Relaxed structures from a DFT study of these cases:
- an O vacancy near the interface of amorphous HfO2 on amorphous InGa3Zn2O8
- an O vacancy with added H near the interface of amorphous HfO2 on amorphous InGa3Zn2O8

They can include metastable forms and reference structures, such as a clean host or a free molecule. Learned potentials proposed many of the starting structures, and made any amorphous part.

A periodic cell (Ga30HHf40In10O159Zn20, charge +3), relaxed in r2SCAN:
260
Lattice="11 0 0 0 11 0 0 0 25.96" pbc="T T T"
O 6.323 8.367 0.007
Ga 0.867 4.839 0.225
O 0.629 1.327 0.353
Ga 1.834 9.345 0.545
O 4.521 5.735 0.728
O 4.291 10.983 0.669
O 0.61 7.996 0.784
O 3.475 8.455 0.922
Zn 4.773 1.887 0.992
O 10.278 5.824 0.954
In 9.726 2.436 1.078
O 7.694 9.951 1.344
Zn 7.279 0.847 1.73
O 1.847 5.51 1.706
O 7.211 5.878 1.707
Zn 7.115 7.971 1.795
In 9.791 9.835 1.833
O 1.036 10.36 1.913
Ga 1.409 1.304 2.099
O 6.227 2.62 2.141
Zn 5.74 4.579 2.068
Ga 4.524 9.768 2.101
O 3.167 2.026 2.179
Ga 0.516 6.783 2.28
O 9.097 7.795 2.328
O 0.61 3.048 2.36
O 9.346 0.867 2.47
Ga 8.918 5.593 2.531
In 3.474 6.777 2.466
O 8.911 3.715 2.553
Zn 2.659 3.845 2.693
O 5.265 8.071 2.854
O 5.785 0.054 3.008
O 1.7 7.865 3.194
O 4.278 4.9 3.37
O 3.353 10.151 3.474
Zn 7.566 2.861 3.608
O 10.604 5.793 3.571
Zn 4.051 1 3.69
Ga 1.499 9.687 3.708
Ga 0.208 4.072 3.88
O 1.192 0.767 4.043
O 10.343 9.659 4.004
O 8.183 6.062 4.291
In 10.114 0.814 4.49
In 9.12 7.942 4.478
Ga 6.786 10.645 4.476
O 1.94 4.276 4.58
Ga 5.531 7.855 4.687
O 7.157 8.88 4.697
O 8.062 0.97 4.941
O 3.513 6.907 4.853
O 10.294 2.953 5.023
O 6.662 3.536 5.116
Ga 3.52 5.055 5.141
O 3.713 1.903 5.299
Ga 7.249 5.178 5.558
O 1.676 9.434 5.599
O 5.909 6.413 5.729
O 5.941 0.243 6.007
In 1.923 1.172 6.015
Ga 2.826 8.116 6.021
Zn 5.121 2.845 6.12
O 4.638 8.701 6.325
O 9.8 7.909 6.452
O 10.851 0.343 6.599
Zn 0.044 9.356 6.669
Ga 7.524 1.135 6.761
Ga 10.514 3.386 6.783
O 4.142 4.492 6.817
Ga 4.794 10.379 7.101
O 10.551 5.162 7.175
O 1.122 2.647 7.319
O 7.933 5.2 7.311
Zn 5.731 7.27 7.402
O 3.11 0.036 7.47
O 6.352 2.331 7.587
O 9.145 2.316 7.556
Ga 9.123 6.629 7.586
O 2.137 7.535 7.647
O 8.351 10.802 7.844
Zn 1.004 6.004 7.898
O 7.447 7.664 8.24
Ga 9.973 0.674 8.257
In 7.783 3.576 8.693
Ga 4.322 4.664 8.682
O 0.468 9.8 8.69
O 5.782 10.35 8.652
Zn 1.97 2.617 8.949
O 4.652 6.647 8.916
Ga 7.489 9.432 8.858
Ga 2.254 10.36 8.952
Zn 5.47 1.43 9.098
O 10.242 6.885 9.15
O 3.895 2.933 9.275
O 2.44 5.484 9.304
Ga 2.928 7.428 9.365
O 6.093 4.553 9.703
O 3.459 9.187 9.758
Ga 10.74 8.625 9.944
O 1.948 0.825 9.981
O 7.204 1.957 10.039
O 9.995 1.105 10.128
O 8.99 9.325 10.098
O 9.194 4.025 10.224
In 6.374 6.616 10.246
O 6.498 8.824 10.545
Ga 9.566 5.786 10.552
O 1.359 7.658 10.596
O 4.868 0.743 10.794
O 1.522 3.262 10.779
Ga 4.954 9.908 10.759
Ga 1.711 5.113 10.95
Ga 8.365 1.025 11.068
O 8.229 6.8 11.163
Zn 0.616 0.334 11.267
In 3.326 2.018 11.314
Zn 6.245 3.154 11.303
O 10.998 5.294 11.609
In 10.543 3.075 11.744
Ga 8.073 8.755 11.657
O 0.022 9.534 11.809
O 5.298 6.533 12.023
O 4.606 3.473 12.264
O 8.032 10.726 12.308
O 2.46 5.838 12.446
Ga 1.072 8.082 12.423
O 7.636 2.264 12.588
Ga 4.211 5.229 12.612
O 4.877 9.562 12.562
O 2.556 0.727 12.764
O 10.765 1.261 12.8
H 8.213 2.969 12.975
Zn 5.83 8.001 13.255
O 10.742 7.237 13.369
O 7.766 8.249 13.377
Zn 10.026 10.401 13.373
O 1.155 3.434 13.494
O 9.526 4.017 13.488
Zn 3.448 10.154 13.604
O 2.32 8.443 13.718
Hf 0.196 5.256 13.768
Hf 7.23 0.646 14.194
Hf 1.552 1.636 14.249
O 4.166 5.299 14.464
Zn 9.045 7.445 14.575
O 6.827 4.436 14.818
O 5.544 1.763 14.858
Hf 3.175 7.047 14.872
O 8.725 10.53 14.917
O 0.325 10.638 14.887
O 4.992 7.882 15.003
O 1.556 5.784 15.208
O 8.41 2.008 15.251
Hf 5.018 3.673 15.264
O 6.019 10.416 15.302
Hf 8.605 4.047 15.418
O 9.902 5.723 15.38
O 2.908 10.746 15.408
O 3.037 2.634 15.492
O 0.556 1.821 15.996
Hf 9.841 0.778 16.117
O 7.942 7.682 16.228
Hf 4.573 0.548 16.351
Hf 1.256 9.536 16.365
Hf 6.199 8.725 16.474
O 2.608 7.89 16.594
O 10.823 7.957 16.643
Hf 0.44 5.975 16.916
O 10.887 3.967 16.955
Hf 1.793 2.938 17.228
O 5.292 4.033 17.156
O 8.235 4.395 17.375
O 10.322 10.32 17.488
O 4.763 9.804 17.59
O 5.972 1.205 17.689
O 5.399 7.226 17.66
Hf 9.099 8.456 17.814
O 3.459 1.803 17.925
O 9.401 1.752 17.879
O 2.051 4.888 17.899
O 7.475 9.704 17.926
Hf 6.739 5.672 18.012
O 2.111 10.178 17.962
Hf 3.57 8.165 18.483
O 0.979 1.791 18.701
Hf 9.938 3.63 18.782
O 10.625 5.805 18.789
O 8.118 6.903 18.791
Hf 5.243 2.811 18.882
O 1.615 7.644 19.07
Hf 6.54 0.056 19.345
Hf 10.147 0.453 19.281
Hf 2.682 0.516 19.447
O 5.991 4.772 19.533
O 3.742 6.446 19.643
O 10.068 8.444 19.584
O 6.943 2.135 19.852
Hf 1.711 5.704 19.86
O 4.671 0.96 20.034
O 8.672 4.527 20.025
O 3.413 9.493 20.073
O 0.595 3.98 20.211
O 8.44 10.833 20.17
O 0.796 10.774 20.254
O 9.821 2.128 20.445
Hf 9.415 6.438 20.448
O 4.13 3.431 20.459
Hf 0.851 8.773 20.632
O 6.199 9.784 20.962
O 2.344 1.663 21.177
Hf 4.647 5.324 21.219
O 0.34 6.765 21.271
Hf 7.642 3.309 21.371
O 8.108 7.667 21.384
Hf 0.535 2.401 21.504
O 2.568 5.551 21.702
Hf 4.4 9.062 21.89
Hf 8.139 9.617 21.872
O 6.564 4.892 22.016
O 5.286 7.182 21.995
O 10.284 9.469 21.985
Hf 4.202 2.041 22.074
O 2.307 8.402 22.106
O 9.054 5.502 22.333
O 6.222 2.17 22.517
O 4.215 10.979 22.531
O 4.198 4.003 22.927
Hf 7.214 6.643 22.938
O 8.692 2.796 23.009
O 0.462 3.531 23.111
Hf 1.636 6.732 23.092
O 0.412 0.969 23.209
O 7.215 8.688 23.517
O 8.695 10.751 23.531
Hf 10.702 10.178 23.798
Hf 9.621 4.412 23.935
O 3.17 1.725 24.04
O 0.339 8.199 23.959
O 4.287 8.929 24.023
Hf 7.103 2.184 24.436
O 3.128 6.367 24.382
O 0.321 5.786 24.519
O 5.817 5.969 24.478
Hf 1.255 2.201 24.645
O 8.568 6.444 24.629
Hf 3.92 10.866 24.573
O 6.067 0.297 24.682
Hf 4.138 4.485 24.835
O 1.907 10.282 24.937
O 8.032 3.889 25.147
Hf 7.503 9.965 25.175
O 5.414 2.993 25.408
Hf 10.215 7.359 25.404
Hf 4.656 7.463 25.366
O 10.679 3.491 25.524
O 2.326 3.831 25.49
O 9.626 9.4 25.54
Zn 7.222 5.492 25.811
O 8.202 1.233 25.897

A periodic cell (Ga30HHf40In10O159Zn20, charge +3), relaxed in r2SCAN:
260
Lattice="11 0 0 0 11 0 0 0 25.96" pbc="T T T"
O 6.33 8.368 0.004
Ga 0.871 4.85 0.217
O 0.621 1.325 0.348
Ga 1.829 9.348 0.541
O 4.519 5.737 0.726
O 4.287 10.982 0.668
O 0.609 7.996 0.784
O 3.467 8.454 0.916
Zn 4.768 1.887 0.99
O 10.274 5.829 0.95
In 9.726 2.435 1.073
O 7.688 9.953 1.347
Zn 7.274 0.847 1.73
O 1.837 5.508 1.708
O 7.205 5.872 1.705
Zn 7.109 7.967 1.791
In 9.781 9.832 1.835
O 1.024 10.357 1.913
Ga 1.395 1.296 2.098
O 6.223 2.612 2.138
Zn 5.734 4.572 2.061
Ga 4.513 9.762 2.095
O 3.155 2.013 2.174
Ga 0.503 6.78 2.28
O 9.086 7.788 2.332
O 0.604 3.038 2.365
O 9.34 0.866 2.47
O 8.906 3.71 2.549
Ga 8.911 5.587 2.528
In 3.462 6.768 2.455
Zn 2.641 3.832 2.69
O 5.254 8.062 2.837
O 5.768 0.044 3.002
O 1.684 7.861 3.196
O 4.264 4.878 3.358
O 3.339 10.137 3.472
Zn 7.563 2.851 3.603
O 10.594 5.784 3.569
Zn 4.032 0.985 3.685
Ga 1.484 9.684 3.709
Ga 0.191 4.061 3.881
O 10.322 9.648 4.008
O 1.172 0.752 4.05
O 8.178 6.042 4.295
In 10.09 0.794 4.494
In 9.101 7.93 4.481
Ga 6.762 10.623 4.468
O 1.921 4.269 4.583
Ga 5.509 7.837 4.667
O 7.133 8.858 4.694
O 3.5 6.89 4.824
O 8.034 0.946 4.938
O 10.27 2.93 5.012
O 6.654 3.51 5.115
Ga 3.513 5.037 5.128
O 3.682 1.899 5.283
Ga 7.234 5.156 5.552
O 1.649 9.417 5.6
O 5.879 6.378 5.692
O 5.903 0.214 5.995
In 1.897 1.181 6.018
Ga 2.792 8.087 5.991
Zn 5.091 2.834 6.101
O 4.602 8.682 6.304
O 9.762 7.894 6.46
O 10.816 0.331 6.617
Ga 7.468 1.12 6.748
Zn 0.018 9.338 6.67
Ga 10.459 3.35 6.776
O 4.112 4.469 6.811
O 10.52 5.134 7.129
Ga 4.756 10.356 7.093
O 1.086 2.652 7.321
O 7.906 5.169 7.31
Zn 5.673 7.244 7.355
O 3.082 0.035 7.463
O 9.083 2.299 7.546
O 6.288 2.302 7.575
Ga 9.123 6.576 7.572
O 2.107 7.453 7.597
Zn 1.03 5.89 7.817
O 8.294 10.771 7.821
Ga 9.894 0.661 8.249
O 7.388 7.619 8.223
In 7.704 3.546 8.697
Ga 4.289 4.615 8.682
O 0.467 9.731 8.668
O 5.737 10.305 8.653
Ga 7.473 9.391 8.836
O 4.601 6.613 8.856
Ga 2.223 10.328 8.931
Zn 1.882 2.563 8.98
Zn 5.407 1.423 9.118
O 10.2 6.815 9.154
O 3.834 2.881 9.273
O 2.401 5.416 9.287
Ga 2.884 7.37 9.323
O 6.034 4.545 9.7
O 3.43 9.131 9.686
Ga 10.742 8.556 9.915
O 1.924 0.77 9.994
O 7.13 1.929 10.01
O 8.991 9.22 10.045
O 9.895 1.051 10.113
In 6.364 6.609 10.129
O 9.099 3.991 10.237
O 6.497 8.79 10.527
Ga 9.501 5.747 10.555
O 1.352 7.605 10.578
Ga 4.932 9.852 10.65
O 4.839 0.668 10.821
O 1.429 3.185 10.806
Ga 1.606 5.03 10.899
Ga 8.248 0.978 11.086
Zn 0.489 0.338 11.179
O 8.139 6.731 11.177
In 3.311 1.999 11.299
Zn 6.341 3.094 11.45
O 10.925 5.248 11.599
Ga 8.091 8.689 11.628
In 10.325 3.058 11.831
O 4.955 6.572 11.77
O 0.034 9.515 11.78
H 4.693 7.489 12.048
O 4.61 3.489 12.229
O 8.072 10.596 12.278
O 2.314 5.751 12.438
Ga 1.076 8.068 12.403
O 4.684 9.242 12.415
O 7.678 2.119 12.549
Ga 4.055 5.177 12.6
O 2.689 0.753 12.83
O 10.83 1.256 12.802
O 10.763 7.232 13.355
O 7.861 8.22 13.379
Zn 10.026 10.38 13.358
O 1.248 3.429 13.566
O 9.653 4.083 13.568
Zn 6.08 8.779 13.646
Zn 3.412 10.106 13.556
O 2.334 8.388 13.712
Hf 0.313 5.268 13.761
Hf 7.331 0.859 14.169
Hf 1.558 1.617 14.227
O 4.19 5.341 14.421
Zn 9.117 7.449 14.615
O 6.848 4.495 14.803
O 5.626 1.822 14.881
Hf 3.248 7.1 14.929
O 0.358 10.637 14.881
O 8.761 10.633 14.892
O 5.056 7.921 15.051
O 6.03 10.397 15.143
O 1.64 5.818 15.239
O 8.494 2.098 15.315
Hf 5.061 3.729 15.262
Hf 8.646 4.121 15.379
O 9.981 5.773 15.409
O 2.971 10.669 15.412
O 3.157 2.555 15.533
O 0.639 1.799 16.025
Hf 9.892 0.808 16.13
O 7.974 7.753 16.239
Hf 4.563 0.638 16.307
Hf 1.292 9.565 16.382
O 2.647 7.922 16.637
Hf 6.229 8.806 16.557
O 10.868 7.987 16.658
Hf 0.482 5.994 16.917
O 10.94 3.977 16.958
Hf 1.836 2.948 17.242
O 5.319 4.083 17.152
O 8.281 4.448 17.362
O 10.355 10.349 17.501
O 4.803 9.88 17.619
O 5.99 1.233 17.661
O 5.442 7.282 17.692
Hf 9.15 8.488 17.817
O 3.493 1.816 17.944
O 9.438 1.774 17.897
O 2.093 4.899 17.921
O 7.527 9.762 17.939
Hf 6.786 5.706 18.018
O 2.138 10.211 17.982
Hf 3.598 8.204 18.513
O 1.019 1.835 18.727
Hf 9.965 3.657 18.77
O 10.659 5.837 18.789
O 8.154 6.944 18.797
Hf 5.272 2.844 18.875
O 1.645 7.678 19.094
Hf 6.549 0.092 19.345
Hf 10.155 0.476 19.304
Hf 2.71 0.542 19.462
O 6.013 4.803 19.526
O 10.095 8.477 19.598
O 3.77 6.479 19.653
O 6.968 2.165 19.838
Hf 1.734 5.73 19.863
O 4.704 0.989 20.044
O 8.687 4.555 20.009
O 3.433 9.528 20.096
O 0.604 4.018 20.227
O 8.449 10.867 20.189
O 0.814 10.808 20.268
O 9.837 2.159 20.456
O 4.157 3.452 20.454
Hf 9.444 6.455 20.451
Hf 0.873 8.805 20.649
O 6.216 9.797 20.954
O 2.372 1.688 21.191
Hf 4.669 5.342 21.217
O 0.358 6.791 21.281
Hf 7.679 3.329 21.369
O 8.138 7.68 21.396
Hf 0.56 2.427 21.501
O 2.59 5.572 21.704
Hf 4.425 9.078 21.902
Hf 8.151 9.634 21.874
O 6.584 4.903 22.012
O 5.308 7.196 22.002
O 10.298 9.495 21.993
Hf 4.229 2.06 22.075
O 2.329 8.421 22.119
O 9.07 5.497 22.325
O 6.25 2.184 22.51
O 4.239 10.996 22.537
O 4.217 4.016 22.925
Hf 7.226 6.653 22.936
O 8.71 2.803 23.016
O 0.479 3.544 23.118
Hf 1.647 6.749 23.092
O 0.422 0.983 23.209
O 7.216 8.703 23.515
O 8.7 10.764 23.538
Hf 10.71 10.197 23.807
Hf 9.633 4.42 23.937
O 3.182 1.739 24.046
O 0.346 8.214 23.962
O 4.295 8.941 24.029
Hf 7.114 2.192 24.435
O 3.136 6.373 24.383
O 0.33 5.799 24.518
O 5.824 5.975 24.478
Hf 1.263 2.208 24.647
O 8.575 6.448 24.623
Hf 3.924 10.878 24.574
O 6.07 0.309 24.688
Hf 4.145 4.489 24.835
O 1.907 10.293 24.937
O 8.043 3.893 25.152
Hf 7.504 9.973 25.176
O 5.423 3.001 25.41
Hf 10.218 7.369 25.4
Hf 4.661 7.468 25.365
O 10.688 3.498 25.526
O 2.333 3.84 25.493
O 9.625 9.406 25.545
Zn 7.227 5.495 25.808
O 8.207 1.234 25.898

A periodic cell (Ga30HHf40In10O159Zn20, charge +3), relaxed in r2SCAN:
260
Lattice="11 0 0 0 11 0 0 0 25.96" pbc="T T T"
O 6.33 8.377 0.009
Ga 0.875 4.829 0.233
O 0.637 1.317 0.337
Ga 1.842 9.338 0.542
O 4.528 5.73 0.727
O 4.29 10.973 0.664
O 0.603 8.002 0.797
O 3.48 8.448 0.918
Zn 4.784 1.873 1
O 10.292 5.816 0.951
In 9.729 2.436 1.072
O 7.709 9.945 1.348
Zn 7.296 0.839 1.744
O 1.858 5.503 1.706
O 7.205 5.865 1.714
Zn 7.111 7.964 1.798
In 9.803 9.81 1.828
O 1.051 10.356 1.905
Ga 1.413 1.296 2.088
Zn 5.754 4.558 2.079
Ga 4.527 9.759 2.101
O 3.171 2.016 2.172
O 6.236 2.603 2.155
O 0.617 3.048 2.337
Ga 0.526 6.772 2.283
O 9.078 7.764 2.33
O 9.365 0.854 2.446
O 8.903 3.706 2.549
Ga 8.912 5.586 2.541
In 3.486 6.763 2.466
Zn 2.67 3.831 2.696
O 5.27 8.059 2.852
O 5.783 0.037 2.992
O 1.716 7.853 3.186
O 4.289 4.878 3.37
O 3.359 10.145 3.477
Zn 7.576 2.842 3.633
O 10.602 5.788 3.566
Zn 4.058 0.993 3.694
Ga 1.507 9.676 3.7
Ga 0.209 4.064 3.86
O 1.19 0.76 4.024
O 10.341 9.632 3.977
O 8.182 6.024 4.313
In 10.104 0.788 4.465
In 9.11 7.92 4.479
Ga 6.769 10.621 4.468
O 1.934 4.286 4.57
Ga 5.53 7.824 4.691
O 7.148 8.86 4.699
O 3.54 6.896 4.833
O 8.037 0.963 4.89
O 10.284 2.941 4.986
Ga 3.526 5.04 5.139
O 6.686 3.485 5.174
O 3.693 1.948 5.267
Ga 7.252 5.147 5.594
O 1.674 9.394 5.579
O 5.909 6.383 5.738
O 5.893 0.262 5.969
In 1.913 1.199 5.989
Ga 2.84 8.098 6.005
Zn 5.096 2.84 6.156
O 4.646 8.687 6.332
O 9.794 7.874 6.442
O 10.848 0.295 6.52
Ga 7.47 1.172 6.708
Ga 10.458 3.395 6.745
Zn 0.06 9.297 6.659
O 4.12 4.486 6.825
Ga 4.78 10.379 7.09
O 10.515 5.156 7.183
O 1.058 2.64 7.287
O 3.087 0.026 7.418
O 7.903 5.182 7.36
Zn 5.726 7.241 7.414
O 9.06 2.318 7.452
O 6.307 2.306 7.642
Ga 9.086 6.629 7.602
O 2.156 7.47 7.609
O 8.285 10.762 7.716
Zn 1.002 5.973 7.852
Ga 9.902 0.658 8.082
O 7.442 7.677 8.217
O 0.501 9.67 8.639
In 7.769 3.531 8.746
Ga 4.3 4.631 8.7
O 5.754 10.36 8.658
Ga 7.467 9.44 8.832
Zn 1.877 2.636 8.935
O 4.636 6.61 8.916
Ga 2.223 10.349 8.899
Zn 5.525 1.391 9.166
O 10.198 6.899 9.169
O 3.812 2.925 9.272
O 2.403 5.49 9.321
Ga 2.907 7.415 9.348
O 6.052 4.493 9.74
O 3.432 9.177 9.699
O 1.918 0.823 9.913
O 10.034 0.984 9.853
Ga 10.696 8.627 9.942
O 7.304 1.899 10.127
O 8.934 9.361 10.122
O 9.195 4.043 10.22
In 6.316 6.566 10.283
O 6.421 8.779 10.521
Ga 9.51 5.808 10.562
O 1.342 7.633 10.633
Ga 4.91 9.899 10.721
O 4.811 0.746 10.826
O 1.423 3.285 10.774
Ga 1.636 5.149 10.946
Ga 8.565 0.913 11.065
Zn 0.521 0.38 11.164
O 8.165 6.81 11.173
In 3.217 2.004 11.267
Zn 6.175 3.028 11.338
O 10.94 5.345 11.643
Ga 7.957 8.8 11.668
In 10.47 3.153 11.808
O 10.997 9.552 11.807
O 5.162 6.51 12.016
O 10.051 1.197 12.345
O 4.489 3.423 12.256
O 7.771 10.724 12.267
Ga 1.025 8.093 12.435
O 2.345 5.754 12.538
O 4.705 9.496 12.502
Ga 4.124 5.171 12.626
O 2.244 0.732 12.672
O 7.379 2.357 12.762
H 7.96 3.071 13.082
Zn 5.736 7.999 13.22
O 10.715 7.253 13.419
O 7.674 8.229 13.379
Zn 10.051 10.387 13.37
O 0.997 3.28 13.526
O 9.495 4.119 13.53
Zn 3.301 10.193 13.49
Hf 0.215 5.269 13.794
O 2.236 8.467 13.778
Hf 7.237 0.691 14.149
Hf 1.76 1.652 14.431
O 4.179 5.301 14.476
Zn 9.001 7.431 14.532
O 0.369 10.751 14.83
O 5.541 1.792 14.919
O 6.865 4.543 14.933
Hf 3.165 7.051 14.868
O 8.774 10.578 14.856
O 4.972 7.893 15.004
O 1.582 5.756 15.239
O 8.447 2.051 15.26
Hf 5.083 3.717 15.307
O 6.056 10.424 15.289
O 2.947 10.902 15.316
O 9.944 5.752 15.434
O 3.059 2.762 15.545
Hf 8.65 4.082 15.464
Hf 9.866 0.825 16.096
O 0.62 1.834 16.063
O 7.979 7.702 16.216
Hf 1.244 9.56 16.337
Hf 4.647 0.519 16.377
Hf 6.222 8.711 16.439
O 2.608 7.909 16.586
O 10.86 7.996 16.659
Hf 0.47 6.015 16.946
O 10.924 3.987 16.992
O 5.316 4.051 17.206
Hf 1.818 2.986 17.312
O 8.274 4.395 17.435
O 10.341 10.344 17.45
O 5.424 7.219 17.646
O 4.778 9.781 17.554
O 6.008 1.209 17.712
Hf 9.107 8.47 17.817
O 3.487 1.817 17.938
O 9.429 1.768 17.876
O 2.085 4.934 17.932
O 7.483 9.706 17.926
O 2.135 10.229 17.893
Hf 6.752 5.667 18.036
Hf 3.592 8.15 18.476
O 1.003 1.802 18.743
Hf 9.934 3.648 18.793
O 10.635 5.824 18.804
O 8.133 6.916 18.791
Hf 5.264 2.812 18.91
O 1.633 7.657 19.068
Hf 10.179 0.466 19.267
Hf 6.581 0.063 19.366
Hf 2.711 0.513 19.445
O 6.019 4.776 19.57
O 10.082 8.462 19.583
O 3.767 6.46 19.66
O 6.973 2.14 19.867
Hf 1.726 5.723 19.886
O 4.699 0.963 20.041
O 3.448 9.498 20.044
O 8.693 4.543 20.062
O 0.623 3.994 20.21
O 0.826 10.761 20.228
O 8.478 10.837 20.17
O 9.846 2.132 20.442
O 4.142 3.437 20.473
Hf 9.427 6.454 20.46
Hf 0.858 8.777 20.642
O 6.227 9.797 20.974
O 2.366 1.655 21.175
Hf 4.666 5.33 21.244
O 0.353 6.773 21.28
Hf 7.648 3.322 21.388
O 8.12 7.68 21.39
Hf 0.559 2.408 21.495
O 2.588 5.562 21.718
Hf 4.415 9.064 21.885
Hf 8.166 9.629 21.884
O 6.578 4.899 22.047
O 5.307 7.191 22.002
O 10.309 9.475 21.993
Hf 4.212 2.042 22.087
O 2.329 8.408 22.096
O 9.071 5.528 22.353
O 6.231 2.172 22.524
O 4.226 10.976 22.528
O 4.211 4.006 22.94
O 8.703 2.803 23.014
Hf 7.234 6.655 22.954
O 0.471 3.534 23.105
Hf 1.651 6.741 23.107
O 0.433 0.97 23.199
O 7.242 8.697 23.526
O 8.719 10.761 23.538
Hf 10.727 10.184 23.811
Hf 9.634 4.414 23.941
O 3.183 1.721 24.04
O 0.356 8.2 23.966
O 4.301 8.925 24.017
Hf 7.108 2.185 24.444
O 3.138 6.37 24.39
O 0.334 5.785 24.519
O 5.83 5.974 24.484
Hf 1.265 2.203 24.64
O 8.573 6.444 24.648
Hf 3.93 10.859 24.572
O 6.073 0.297 24.68
Hf 4.149 4.487 24.852
O 1.913 10.271 24.928
O 8.048 3.884 25.159
Hf 7.519 9.975 25.185
O 5.425 2.993 25.419
Hf 10.226 7.353 25.407
Hf 4.669 7.466 25.37
O 10.691 3.486 25.519
O 2.335 3.829 25.489
O 9.639 9.398 25.541
Zn 7.228 5.482 25.82
O 8.205 1.223 25.895
